Relaxed crystal structures

BiSe (Fm-3m), relaxed in r2SCAN+rVV10:
{"group": "Fm-3m", "cell": {"a": 6.095}, "sites": [["Bi", "4a", 0, 0, 0], ["Se", "4b", 0.5, 0.5, 0.5]]}

BiSe (P4/nmm), relaxed in r2SCAN+rVV10:
{"group": "P4/nmm", "origin": 2, "cell": {"a": 4.307, "c": 6.126}, "sites": [["Bi", "2c", 0.25, 0.25, 0.2523], ["Se", "2c", 0.25, 0.25, 0.7758]]}

BiNbSe2 (P-6m2), relaxed in r2SCAN+rVV10:
{"group": "P-6m2", "cell": {"a": 3.485, "c": 9.16}, "sites": [["Bi", "1a", 0, 0, 0], ["Nb", "1d", "1/3", "2/3", 0.5], ["Se", "2g", 0, 0, 0.3212]]}

YBiSe (P4/nmm), relaxed in PBE:
{"group": "P4/nmm", "origin": 2, "cell": {"a": 4.282, "c": 8.951}, "sites": [["Bi", "2a", 0.75, 0.25, 0], ["Y", "2c", 0.25, 0.25, 0.3054], ["Se", "2c", 0.25, 0.25, 0.6266]]}

YBiSe (P4/nmm), relaxed in r2SCAN+rVV10:
{"group": "P4/nmm", "origin": 2, "cell": {"a": 4.245, "c": 8.887}, "sites": [["Bi", "2a", 0.75, 0.25, 0], ["Y", "2c", 0.25, 0.25, 0.3038], ["Se", "2c", 0.25, 0.25, 0.6265]]}

BiTe2Se (Cmcm), relaxed in r2SCAN+rVV10:
{"group": "Cmcm", "cell": {"a": 4.243, "b": 25.224, "c": 4.344}, "sites": [["Bi", "4c", 0, 0.1792, 0.25], ["Se", "4c", 0, 0.293, 0.25], ["Te", "4c", 0, 0.926, 0.25], ["Te", "4c", 0, 0.5692, 0.25]]}

LuBiSe (P4/nmm), relaxed in r2SCAN+rVV10:
{"group": "P4/nmm", "origin": 2, "cell": {"a": 4.208, "c": 8.708}, "sites": [["Bi", "2a", 0.75, 0.25, 0], ["Lu", "2c", 0.25, 0.25, 0.3036], ["Se", "2c", 0.25, 0.25, 0.6244]]}

BaBiSe (P4/nmm), relaxed in PBE:
{"group": "P4/nmm", "origin": 2, "cell": {"a": 4.584, "c": 10.489}, "sites": [["Bi", "2a", 0.75, 0.25, 0], ["Ba", "2c", 0.25, 0.25, 0.3393], ["Se", "2c", 0.25, 0.25, 0.6515]]}
